Relaxed structures from a DFT study of F on O's site next to F on O's site in MgO (Fm-3m)

They can include metastable forms and reference structures, such as a clean host or a free molecule. Learned potentials proposed many of the starting structures, and made any amorphous part.

A periodic cell (F2Mg80O78), relaxed in r2SCAN:
160
Lattice="4.2038 8.4076 -8.4076 8.4076 8.4076 4.2038 8.4076 -8.4076 4.2038" pbc="T T T"
Mg 4.234 6.336 -6.288
Mg 8.415 6.302 -6.292
Mg 6.271 8.374 -6.287
O 6.356 6.252 -6.22
F 12.245 14.345 -4.291
Mg 12.575 0.039 -4.188
O 8.409 2.102 -4.207
Mg 10.505 2.109 -4.206
Mg 4.205 4.206 -4.209
O 6.306 4.187 -4.189
Mg 8.408 4.204 -4.203
O 10.512 4.205 -4.206
Mg 12.601 4.221 -4.207
O 4.2 6.305 -4.199
Mg 6.314 6.294 -4.18
O 8.423 6.304 -4.188
Mg 10.508 6.306 -4.2
O 6.301 8.405 -4.197
Mg 8.398 8.401 -4.206
O 10.504 8.401 -4.202
Mg 12.61 8.398 -4.201
O 8.386 10.49 -4.209
Mg 10.478 10.484 -4.205
O 12.606 10.467 -4.203
O 10.443 12.546 -4.205
Mg 12.584 12.457 -4.207
O 8.409 -0.002 -2.108
Mg 10.5 0.002 -2.092
O 2.105 2.126 -2.111
Mg 4.211 2.112 -2.101
O 6.317 2.103 -2.104
Mg 8.411 2.107 -2.105
O 10.502 2.11 -2.109
Mg 12.608 2.112 -2.09
O 14.712 2.106 -2.118
O 4.206 4.215 -2.107
Mg 6.31 4.205 -2.102
O 8.41 4.206 -2.103
Mg 10.509 4.204 -2.103
O 12.613 4.209 -2.105
Mg 14.71 4.219 -2.093
O 16.805 4.21 -2.105
O 6.307 6.307 -2.1
Mg 8.412 6.306 -2.1
O 10.515 6.306 -2.101
Mg 12.612 6.308 -2.102
O 14.71 6.311 -2.106
O 8.406 8.407 -2.102
Mg 10.508 8.405 -2.101
O 12.612 8.404 -2.1
Mg 14.712 8.408 -2.102
Mg 8.402 10.508 -2.104
O 10.506 10.5 -2.101
Mg 12.608 10.493 -2.089
O 14.712 10.505 -2.102
Mg 10.504 12.607 -2.112
O 12.607 12.604 -2.115
Mg 14.715 12.601 -2.088
O 12.558 0.052 -2.018
F 2.467 0.369 -0.095
Mg 6.318 -2.114 0.001
O 8.408 -2.106 -0.003
Mg 10.509 -2.1 -0.008
Mg 4.355 0.027 -0.005
O 6.346 0.002 -0.002
Mg 8.415 -0.001 -0.001
O 10.492 0 0.013
Mg 12.598 0.01 0.023
Mg 6.33 2.13 -0.002
O 8.413 2.102 -0.005
Mg 10.511 2.103 -0.002
O 12.609 2.118 0.016
Mg 14.704 2.095 -0.003
O 4.268 2.167 -0.003
Mg 2.128 2.257 -0.007
Mg 4.232 4.229 -0.004
O 6.324 4.222 -0.001
Mg 8.414 4.206 -0.002
O 10.511 4.198 -0.009
Mg 12.609 4.205 0.004
O 14.706 4.201 -0.001
Mg 16.788 4.174 -0.003
Mg 6.309 6.312 -0.003
O 8.412 6.309 -0.005
Mg 10.519 6.3 -0.014
O 12.621 6.306 -0.008
Mg 14.704 6.306 -0.001
O 16.774 6.302 -0.003
Mg 18.764 6.279 -0.006
Mg 8.402 8.417 -0.016
O 10.513 8.41 -0.005
Mg 12.616 8.409 0.001
O 14.715 8.411 -0.005
Mg 16.803 8.419 -0.005
O 18.908 8.39 -0.003
Mg 10.509 10.516 -0.003
O 12.612 10.51 0
Mg 14.714 10.512 0.003
O 10.509 12.617 -0.01
Mg 6.306 -4.205 2.101
O 8.408 -4.198 2.099
Mg 10.512 -4.184 2.081
O 6.309 -2.102 2.101
Mg 8.408 -2.102 2.099
O 10.507 -2.098 2.097
Mg 12.611 -2.099 2.098
O 4.206 0 2.087
Mg 6.318 -0.002 2.113
O 8.407 -0.006 2.104
Mg 10.506 -0.001 2.102
O 12.607 0.002 2.104
Mg 14.711 0.002 2.101
Mg 4.202 2.102 2.091
O 6.311 2.092 2.1
Mg 8.409 2.085 2.087
O 10.508 2.098 2.105
Mg 12.611 2.106 2.104
O 14.71 2.101 2.103
Mg 6.301 4.2 2.106
O 8.407 4.184 2.098
Mg 10.509 4.198 2.095
O 12.614 4.204 2.111
Mg 14.709 4.2 2.102
O 16.804 4.202 2.1
O 6.286 6.306 2.096
Mg 8.421 6.319 2.071
O 10.535 6.282 2.059
Mg 12.617 6.307 2.097
O 14.713 6.306 2.104
Mg 16.8 6.301 2.111
O 18.91 6.302 2.086
O 8.385 8.434 2.057
Mg 10.499 8.398 2.069
O 12.633 8.411 2.096
Mg 14.73 8.411 2.086
O 8.426 -6.294 4.201
O 10.512 -4.161 4.199
O 8.405 -2.098 4.203
Mg 10.508 -2.092 4.198
O 12.611 -2.094 4.197
O 10.51 -0.003 4.204
Mg 12.613 0.001 4.2
O 14.705 0.003 4.194
Mg 10.519 2.086 4.204
O 12.611 2.101 4.204
Mg 14.714 2.102 4.203
O 16.814 2.112 4.193
O 10.491 4.193 4.205
Mg 12.616 4.198 4.206
O 14.713 4.203 4.204
Mg 16.815 4.202 4.198
Mg 10.546 6.268 4.222
O 12.62 6.324 4.205
Mg 12.595 -2.1 6.288
O 12.608 0.001 6.303
Mg 14.709 0 6.296
Mg 12.613 2.102 6.305
O 14.712 2.104 6.307
Mg 16.817 2.11 6.295
O 12.62 4.195 6.303
